Relaxed surfaces of GdY16ScGa6O36 (Cm)

Miller indices refer to the conventional cell with roughly a = 15.5 Å, b = 8.8 Å, c = 12.3 Å, beta = 109.8°. A slab's termination, or an adsorbate's site, needn't be the most stable one. Unless it was free, the lattice is the bulk crystal's, which may come from another functional.

A (11-1) slab (12 Ga, 2 Gd, 72 O, 2 Sc and 32 Y atoms, net moment 14 μB), relaxed in r2SCAN with the first 48 atoms held:
120
Lattice="8.8878 0 0 0.8912 12.8799 0 0 0 28.6569" pbc="T T F"
O 2.793 2.77 11.874
O 6.046 7.102 11.868
O 9.327 11.286 11.872
O 1.382 0.454 12.123
O 4.646 4.763 12.099
O 8.011 9.031 12.112
Y 0.647 2.569 12.274
Y 3.885 6.877 12.259
Y 7.18 11.128 12.283
O 7.292 2.945 12.843
O 1.647 7.284 12.81
O 4.919 11.519 12.846
Ga 6.356 1.377 13.004
Ga 0.722 5.709 12.982
Ga 3.943 9.968 12.975
O 2.175 10.073 13.544
O 4.601 1.508 13.62
O 7.849 5.816 13.593
Y 3.726 3.612 13.719
Y 7.001 7.9 13.722
Y 1.358 12.158 13.729
O 1.3 4.275 14.042
O 4.556 8.563 14.043
O 7.828 12.828 14.064
O 0.222 1.683 14.608
O 3.47 5.993 14.593
O 6.747 10.28 14.606
Y 7.844 3.853 14.932
Y 2.199 8.157 14.911
O 5.608 4.159 15.044
Y 5.479 12.419 14.958
O 8.856 8.421 15.076
O 3.242 12.697 15.081
Ga 1.738 1.485 15.668
Ga 5.001 5.813 15.653
Ga 8.273 10.084 15.672
O 2.967 2.832 15.799
O 6.253 7.14 15.809
O 9.525 11.412 15.827
Y 7.649 0.573 16.411
Y 2.028 4.901 16.389
Y 5.296 9.195 16.403
O 3.074 9.359 16.543
O 5.415 0.7 16.623
O 8.696 5.036 16.569
O 7.306 2.704 16.784
O 1.667 7.025 16.784
O 4.981 11.332 16.878
O 7.701 2.869 7.911
O 2.089 7.126 7.921
O 5.341 11.393 7.905
O 4.496 5.134 8.14
Y 0.947 8.969 8.133
Y 3.287 0.33 8.191
O 1.251 0.912 8.157
Y 6.571 4.698 8.184
O 7.749 9.417 8.179
Ga 3.758 6.741 8.648
Ga 0.477 2.497 8.662
Ga 6.988 11.026 8.656
O 2.071 10.496 8.921
O 8.138 12.406 8.946
O 1.646 3.86 8.985
O 4.959 8.067 8.996
O 4.28 1.708 9.445
O 7.591 6.068 9.439
Y 4.181 10.098 9.517
Y 6.564 1.548 9.561
Y 0.972 5.887 9.589
O 6.039 3.718 9.988
O 3.706 12.262 10.03
Gd 1.383 12.445 10.046
Y 3.748 3.883 10.086
O 9.441 8.143 10.086
Y 7.061 8.21 10.093
O 8.651 1.828 10.333
O 3.056 6.092 10.336
O 6.297 10.371 10.359
O 9.198 4.793 11.441
O 3.404 9.112 11.407
O 5.961 0.463 11.452
Y 3.562 0.654 11.634
Y 6.813 4.973 11.626
Sc 1.105 9.199 11.77
Gd 5.035 2.886 17.055
Y 8.304 7.185 17.054
Y 2.717 11.492 17.077
O 0.969 0.835 17.222
O 4.229 5.185 17.212
O 7.5 9.422 17.213
O 1.536 3.772 18.32
O 4.777 8.094 18.315
O 7.944 12.373 18.317
Sc 5.727 12.529 18.506
Y 8.098 3.906 18.564
Y 2.459 8.223 18.552
O 4.039 1.66 18.67
O 7.284 6.04 18.677
O 1.643 10.358 18.661
Y 1.811 1.679 19.105
Y 5.066 6.014 19.112
Y 8.288 10.31 19.102
O 5.825 3.818 19.218
O 9.1 8.128 19.199
O 3.537 12.393 19.173
O 6.135 10.526 19.622
O 8.535 1.834 19.679
O 2.924 6.147 19.702
Ga 7.537 0.335 19.991
Ga 1.96 4.629 20.004
Ga 5.211 8.992 19.976
O 5.778 0.564 20.46
Y 4.827 2.451 20.472
O 9.099 4.924 20.503
Y 8.1 6.807 20.478
O 3.458 9.234 20.496
Y 2.474 11.11 20.459
O 2.774 3.118 20.737
O 6.058 7.511 20.73
O 9.289 11.743 20.733

A (010) slab (18 Ga, 3 Gd, 108 O, 3 Sc and 48 Y atoms, net moment 21 μB), relaxed in r2SCAN:
180
Lattice="12.3213 0 0 5.204 14.5213 0 0 0 29.6529" pbc="T T F"
O 12.261 13.113 7.397
Y 11.285 11.451 8.179
Y 7.589 0.462 8.314
Y 5.319 5.258 8.389
Y 13.561 6.391 8.368
Y 15.204 10.284 8.353
Y 3.698 1.291 8.529
O 4.595 3.24 8.823
O 14.456 8.293 8.817
O 7.839 2.531 8.85
O 3.258 5.721 8.85
O 5.542 7.278 8.911
O 1.989 2.398 8.982
O 11.841 7.413 8.955
O 13.198 10.809 8.988
O 15.559 12.235 8.955
O 9.851 12.574 9.197
O 5.687 0.722 9.256
O 8.984 0.246 9.978
O 12.927 5.13 10.043
O 4.303 9.941 9.995
O 10.599 10.048 9.994
O 6.646 5.059 10.107
Ga 9.054 2.112 10.241
O 2.996 0.204 10.311
Ga 6.71 6.923 10.346
Ga 4.419 11.775 10.335
Ga 1.488 1.332 10.44
Ga 11.433 6.23 10.365
Y 3.702 7.703 10.42
Ga 9.232 11.196 10.398
Y 6.081 2.796 10.493
Y 2.725 4.193 10.461
Y 12.618 9.123 10.453
Gd 13.743 12.558 10.526
O 12.064 1.25 10.744
O 10.233 3.356 10.7
O 7.89 8.186 10.743
O 7.492 10.974 10.724
O 5.566 13.055 10.743
O 9.716 6.078 10.783
Sc 10.216 14.017 10.834
O 7.864 2.406 11.737
O 5.459 7.321 11.735
O 12.021 13.502 11.708
O 1.94 2.591 11.797
O 4.492 3.782 11.775
O 2.97 6.037 11.759
O 11.905 7.435 11.772
O 14.447 8.635 11.751
O 15.481 12.104 11.768
O 5.318 1.199 11.92
O 12.945 10.902 11.856
O 9.575 12.357 11.883
Y 11.951 3.155 12.066
Y 8.781 4.592 12.086
Y 9.582 7.964 12.11
Y 6.5 9.46 12.065
Y 7.277 12.851 12.098
Y 16.435 14.29 12.112
Y 7.124 0.749 13.13
Y 3.76 2.162 13.144
Y 4.761 5.608 13.087
Y 13.74 6.955 13.081
Y 14.716 10.37 13.122
Y 11.382 11.8 13.132
O 2.914 0.03 13.428
O 9.323 0.089 13.397
O 10.24 3.748 13.439
O 12.854 4.849 13.389
O 6.937 4.989 13.413
O 10.467 9.686 13.407
O 4.62 9.803 13.4
O 7.063 11.161 13.448
O 11.772 1.499 13.458
O 9.293 6.34 13.5
O 7.846 8.527 13.499
O 5.543 13.434 13.463
Y 0.977 0.572 14.826
O 5.237 0.9 14.826
Y 10.08 1.996 14.826
O 7.685 2.244 14.826
O 2.234 2.61 14.826
O 4.814 3.723 14.826
Ga 6.694 3.807 14.826
Ga 1.614 4.335 14.826
Gd 10.884 5.421 14.826
O 2.82 5.774 14.826
Sc 7.745 6.884 14.826
O 5.379 7.052 14.826
O 12.24 7.449 14.826
Ga 4.4 8.607 14.826
O 14.831 8.587 14.826
Ga 11.575 9.151 14.826
Y 8.539 10.215 14.826
O 12.776 10.583 14.826
Y 5.363 11.661 14.826
O 15.277 11.882 14.826
O 9.85 12.266 14.826
O 12.419 13.391 14.826
Ga 14.297 13.426 14.826
Ga 9.229 13.994 14.826
O 2.914 0.03 16.225
O 11.772 1.499 16.194
O 10.24 3.748 16.214
O 6.937 4.989 16.24
O 9.293 6.34 16.153
O 7.846 8.527 16.154
O 10.467 9.686 16.246
O 7.063 11.161 16.205
O 5.543 13.434 16.19
O 9.323 0.089 16.256
O 12.854 4.849 16.264
O 4.62 9.803 16.253
Y 7.124 0.749 16.523
Y 3.76 2.162 16.509
Y 14.716 10.37 16.531
Y 11.382 11.8 16.52
Y 4.761 5.608 16.566
Y 13.74 6.955 16.572
Y 9.582 7.964 17.543
Y 16.435 14.29 17.541
Y 11.951 3.155 17.587
Y 8.781 4.592 17.566
Y 6.5 9.46 17.588
Y 7.277 12.851 17.555
O 5.318 1.199 17.733
O 12.945 10.902 17.797
O 9.575 12.357 17.77
O 7.864 2.406 17.916
O 1.94 2.591 17.856
O 4.492 3.782 17.878
O 2.97 6.037 17.894
O 5.459 7.321 17.918
O 11.905 7.435 17.881
O 14.447 8.635 17.902
O 15.481 12.104 17.885
O 12.021 13.502 17.944
Sc 10.216 14.017 18.819
O 12.064 1.25 18.908
O 9.716 6.078 18.87
O 7.89 8.186 18.91
O 7.492 10.974 18.929
O 5.566 13.055 18.91
O 10.233 3.356 18.952
Gd 13.743 12.558 19.127
Ga 1.488 1.332 19.213
Y 6.081 2.796 19.16
Y 2.725 4.193 19.192
Y 3.702 7.703 19.233
Y 12.618 9.123 19.2
O 2.996 0.204 19.342
Ga 11.433 6.23 19.288
Ga 6.71 6.923 19.307
Ga 9.232 11.196 19.255
Ga 4.419 11.775 19.318
Ga 9.054 2.112 19.412
O 6.646 5.059 19.546
O 12.927 5.13 19.609
O 8.984 0.246 19.675
O 4.303 9.941 19.658
O 10.599 10.048 19.659
O 5.687 0.722 20.397
O 9.851 12.574 20.456
O 1.989 2.398 20.671
O 5.542 7.278 20.742
O 11.841 7.413 20.698
O 13.198 10.809 20.665
O 15.559 12.235 20.698
O 7.839 2.531 20.803
O 4.595 3.24 20.83
O 3.258 5.721 20.802
O 14.456 8.293 20.836
Y 3.698 1.291 21.124
Y 7.589 0.462 21.339
Y 5.319 5.258 21.264
Y 13.561 6.391 21.285
Y 15.204 10.284 21.3
Y 11.285 11.451 21.474
O 12.261 13.113 22.256

A (31-1) slab (18 Ga, 3 Gd, 108 O, 3 Sc and 48 Y atoms, net moment 21 μB), relaxed in r2SCAN with the first 71 atoms held:
180
Lattice="12.9107 0 0 6.2538 13.8105 0 0 0 29.0761" pbc="T T F"
O 1.742 2.699 12.042
O 8.114 7.447 12.122
O 11.265 1.208 12.154
O 4.633 5.909 12.234
O 11.475 10.64 12.15
O 14.45 11.841 12.278
O 4.772 1.96 12.522
O 14.267 7.812 12.455
O 7.691 12.593 12.452
O 11.031 6.373 12.578
O 7.948 3.185 12.749
O 17.351 11.077 12.671
Ga 8.762 9.047 12.824
Y 15.387 9.742 12.828
Ga 11.999 4.816 12.928
Y 12.157 8.299 12.905
Y 5.565 4.075 13.137
Y 8.862 5.527 13.052
Sc 15.578 6.252 13.095
Gd 5.856 7.63 13.085
O 7.155 9.674 13.528
O 7.187 0.557 13.615
O 10.608 3.773 13.631
O 3.691 8.097 13.615
O 13.634 5.009 13.737
O 10.121 12.854 13.682
O 13.377 1.037 13.877
O 6.802 5.701 13.927
O 10.173 8.92 13.986
O 3.542 4.284 14.09
O 16.392 13.305 14.078
O 13.34 10.13 14.231
Ga 7.855 2.164 14.301
Y 1.633 2.921 14.281
Y 11.283 1.445 14.373
Ga 17.342 11.737 14.414
Y 14.215 12.462 14.546
Y 5.007 0.741 14.613
Y 10.983 11.024 14.626
Y 8.033 13.168 14.603
O 6.234 2.77 15.013
O 2.892 1.31 15.113
O 12.577 7.52 15.087
O 15.956 10.695 15.119
O 9.21 5.981 15.168
O 6.059 11.919 15.236
O 9.284 2.062 15.437
O 5.821 7.98 15.367
O 15.52 6.45 15.458
O 12.181 12.658 15.515
O 8.962 11.179 15.613
O 12.472 3.275 15.691
Ga 3.559 4.898 15.847
Y 16.629 8.365 15.846
Ga 13.25 9.104 15.794
Y 7.004 9.843 15.777
Y 13.383 5.617 15.984
Y 10.114 4.16 16.087
Y 7.139 6.285 16.091
Y 10.379 7.705 16.051
O 11.631 9.717 16.474
O 11.749 0.654 16.554
O 2.2 3.848 16.582
O 8.243 8.226 16.586
O 5.174 5.048 16.71
O 14.522 12.927 16.665
O 4.992 1.02 16.887
O 11.326 5.8 16.884
O 14.661 8.978 16.954
O 8.01 13.391 17.01
O 8.076 4.284 17.103
O 11.246 0.272 7.679
O 13.797 12.792 7.906
O 4.498 0.726 7.953
O 7.508 13.008 8.087
O 7.295 3.735 8.164
O 16.998 10.32 8.385
Ga 11.831 1.721 8.523
Y 2.478 0.942 8.589
Y 5.555 2.64 8.611
Y 18.167 12.193 8.636
Gd 8.899 0.708 8.712
Ga 8.346 11.558 8.734
Y 14.869 11.069 8.825
Sc 12.05 13.122 8.836
O 13.5 2.143 9.016
O 10.39 2.514 9.168
O 7.069 10.415 9.176
O 10.076 11.728 9.162
O 6.731 1.079 9.331
O 13.033 5.857 9.324
O 3.534 7.333 9.273
O 9.723 7.926 9.385
O 16.049 12.64 9.544
O 3.436 3.092 9.647
O 6.565 6.304 9.624
Ga 7.493 4.692 9.706
Ga 4.144 9.011 9.709
O 12.783 10.972 9.659
Y 7.635 8.152 9.987
Y 10.849 9.698 10.032
Y 13.911 4.079 10.239
Y 4.437 5.571 10.187
Y 11.037 6.229 10.2
Y 14.326 7.438 10.262
O 15.379 9.555 10.489
O 6.03 3.715 10.631
O 2.735 0.502 10.676
O 9.087 4.903 10.656
O 12.168 8.122 10.668
O 18.53 12.777 10.675
O 8.855 0.995 10.937
O 5.595 8.9 10.895
O 11.913 13.196 11.005
O 15.227 5.593 11.072
O 11.956 4.135 11.184
O 8.887 10.109 11.274
Ga 3.372 2.171 11.356
Y 10.014 2.868 11.385
Ga 12.858 11.638 11.431
Y 6.787 1.353 11.556
Y 0.505 0.67 11.747
Y 6.438 10.913 11.745
Y 9.779 12.396 11.667
Y 16.419 13.111 11.734
O 4.912 10.228 17.149
Ga 12.432 2.24 17.255
Y 2.888 1.554 17.441
Y 6.111 2.931 17.376
Ga 8.984 11.838 17.382
Gd 9.442 0.91 17.568
Y 5.805 12.518 17.566
Sc 12.515 13.232 17.598
Y 15.419 11.085 17.711
O 10.823 2.899 17.888
O 4.273 7.561 17.946
O 7.503 10.826 17.912
O 13.808 6.047 18.037
O 7.319 1.261 18.058
O 10.613 11.999 18.138
O 10.315 7.997 18.331
O 16.631 12.837 18.419
O 13.77 2.117 18.456
O 7.146 6.495 18.556
O 13.431 11.306 18.573
O 4.055 3.303 18.694
Y 8.245 8.504 18.773
Ga 4.814 9.185 18.762
Ga 8.111 4.9 18.913
Y 4.957 5.581 18.957
Y 11.733 6.328 19.035
Y 14.915 7.744 19.021
Y 11.553 9.841 18.975
Y 14.594 4.265 19.349
O 3.211 0.68 19.45
O 6.69 3.835 19.421
O 16.068 9.716 19.37
O 12.848 8.164 19.562
O 9.728 5.033 19.704
O 6.06 12.774 19.729
O 12.295 13.492 19.668
O 9.437 1.5 19.83
O 3.05 5.933 19.847
O 6.287 9.196 19.837
O 9.266 10.269 19.885
Y 10.947 3.161 20.111
O 12.569 4.557 20.053
Y 7.184 1.411 20.298
Ga 3.915 2.256 20.337
Ga 13.359 12.025 20.331
Y 7.329 11.116 20.377
Y 10.321 12.586 20.357
Y 1.109 0.837 20.532
Y 16.803 13.536 20.505
O 2.233 2.752 20.905
O 11.898 11.087 20.863
O 11.918 1.362 21.022
O 14.705 13.008 21.021
O 5.364 1.897 21.284
O 8.34 12.782 21.31

A (001) slab (6 Ga, 1 Gd, 36 O, 1 Sc and 16 Y atoms, net moment 7 μB), relaxed in r2SCAN with the first 24 atoms held:
60
Lattice="8.8332 0 0 -4.4166 7.7128 0 0 0 27.002" pbc="T T F"
O 3.049 1.275 11.528
O 5.784 1.275 11.528
O 0 1.564 11.568
Y 0 7.151 11.587
O 3.054 4.789 11.843
O 5.78 4.789 11.843
Sc 4.417 2.852 11.983
Ga 4.417 6.046 11.996
O 0 4.765 12.057
Y 1.712 1.084 13.342
Y 7.121 1.084 13.342
O 4.417 7.171 13.449
O -1.393 6.97 13.539
O 1.393 6.97 13.539
Y -1.717 4.613 13.641
Y 1.717 4.613 13.641
O 3.04 2.797 13.663
O 5.793 2.797 13.663
O 0 2.81 14.098
Ga 0 7.061 14.785
Gd 4.417 3.135 15.445
O 2.982 4.943 15.398
O 5.851 4.943 15.398
O 0 5.314 15.425
O -1.401 5.077 7.709
O 1.401 5.077 7.709
Y 0 3.406 7.905
O 3.03 1.107 7.984
O 5.803 1.107 7.984
Y 0 6.785 8.102
Ga 4.417 2.159 8.29
O 0 1.268 8.367
O 4.417 3.679 9.211
Y -2.616 5.025 9.521
Y 2.616 5.025 9.521
Y 1.655 0.867 9.715
Y 7.179 0.867 9.715
O -1.393 3.24 9.774
O 1.393 3.24 9.774
O -1.391 6.775 9.885
O 1.391 6.775 9.885
O 4.417 6.674 10.188
Ga 0 3.299 10.989
O 1.418 0.918 15.753
O 7.415 0.918 15.753
O 4.417 0.792 15.948
Ga 0 2.14 15.868
Y 4.417 6.681 15.976
Y -1.618 4.889 17.152
Y 1.618 4.889 17.152
O 0 3.289 17.264
Y 2.793 0.487 17.58
Y 6.04 0.487 17.58
O 2.938 3.068 17.616
O 5.895 3.068 17.616
O -2.916 6.558 17.655
O 2.916 6.558 17.655
O 0 6.478 17.77
Ga 4.417 2.856 18.593
O 4.417 1.172 19.133
